Relaxed crystal structures

K3TlF6 (Pn-3), relaxed in r2SCAN:
{"group": "Pn-3", "origin": 2, "cell": {"a": 9.102}, "sites": [["K", "2a", 0.25, 0.25, 0.25], ["K", "4b", 0, 0, 0], ["K", "6d", 0.25, 0.75, 0.75], ["Tl", "4c", 0.5, 0.5, 0.5], ["F", "24h", 0.0411, 0.5548, 0.7717]]}

Rb3TlF6 (P21/c), relaxed in r2SCAN:
{"group": "P2_1/n", "cell": {"a": 6.54, "b": 6.806, "c": 9.275, "beta": 90.37}, "sites": [["Tl", "2a", 0, 0, 0], ["Rb", "2d", 0, 0, 0.5], ["Rb", "4e", 0.5183, 0.9467, 0.2475], ["F", "4e", 0.1081, 0.0512, 0.2188], ["F", "4e", 0.7338, 0.179, 0.0477], ["F", "4e", 0.1711, 0.2597, 0.9324]]}

Na3TlF6 (R3), relaxed in r2SCAN:
{"group": "R3", "cell": {"a": 5.73, "c": 15.079}, "sites": [["Tl", "3a", 0, 0, 0], ["Na", "3a", 0, 0, 0.5051], ["Na", "3a", 0, 0, 0.2947], ["Na", "3a", 0, 0, 0.7917], ["F", "9b", 0.0407, 0.351, 0.0675], ["F", "9b", 0.2933, 0.2866, 0.9048]]}

Cs3TlF6 (P21/c), relaxed in r2SCAN:
{"group": "P2_1/n", "cell": {"a": 6.859, "b": 7.065, "c": 9.735, "beta": 89.63}, "sites": [["Tl", "2a", 0, 0, 0], ["Cs", "2d", 0, 0, 0.5], ["Cs", "4e", 0.5129, 0.9586, 0.2491], ["F", "4e", 0.0908, 0.044, 0.2115], ["F", "4e", 0.7464, 0.1772, 0.0394], ["F", "4e", 0.1713, 0.248, 0.94]]}

Rb3TlF6 (R-3), relaxed in r2SCAN:
{"group": "R-3", "cell": {"a": 6.796, "c": 15.683}, "sites": [["Rb", "3a", 0, 0, 0], ["Rb", "6c", 0, 0, 0.2639], ["Tl", "3b", 0, 0, 0.5], ["F", "18f", 0.0453, 0.279, 0.5812]]}

Cs3InF6 (P21/c), relaxed in r2SCAN:
{"group": "P2_1/n", "cell": {"a": 6.821, "b": 6.907, "c": 9.637, "beta": 89.19}, "sites": [["In", "2a", 0, 0, 0], ["Cs", "2d", 0, 0, 0.5], ["Cs", "4e", 0.5101, 0.9652, 0.2511], ["F", "4e", 0.0824, 0.0331, 0.2064], ["F", "4e", 0.7587, 0.1784, 0.0386], ["F", "4e", 0.1709, 0.2413, 0.9472]]}

Na3TlF6 (P-31c), relaxed in r2SCAN:
{"group": "P-31c", "cell": {"a": 5.707, "c": 10.673}, "sites": [["Tl", "2d", "2/3", "1/3", 0.25], ["Na", "2a", 0, 0, 0.25], ["Na", "4f", "2/3", "1/3", 0.5422], ["F", "12i", 0.3584, 0.0384, 0.1272]]}

Na3TlF6 (P-3c1), relaxed in r2SCAN:
{"group": "P-3c1", "cell": {"a": 9.74, "c": 10.514}, "sites": [["Tl", "2b", 0, 0, 0], ["Tl", "4d", "1/3", "2/3", 0.2494], ["Na", "6f", 0.3076, 0, 0.25], ["Na", "12g", 0.347, -0.0057, 0.9676], ["F", "12g", 0.1005, 0.223, 0.1021], ["F", "12g", 0.4198, 0.8807, 0.1326], ["F", "12g", 0.7579, 0.5447, 0.1303]]}

Li3TlF6 (P-3c1), relaxed in r2SCAN:
{"group": "P-3c1", "cell": {"a": 8.993, "c": 9.461}, "sites": [["Tl", "2b", 0, 0, 0], ["Tl", "4d", "1/3", "2/3", 0.2433], ["Li", "6f", 0.3071, 0, 0.25], ["Li", "12g", 0.3431, 0.989, 0.9676], ["F", "12g", 0.116, 0.2424, 0.1115], ["F", "12g", 0.4356, 0.9029, 0.1202], ["F", "12g", 0.7737, 0.5677, 0.1312]]}
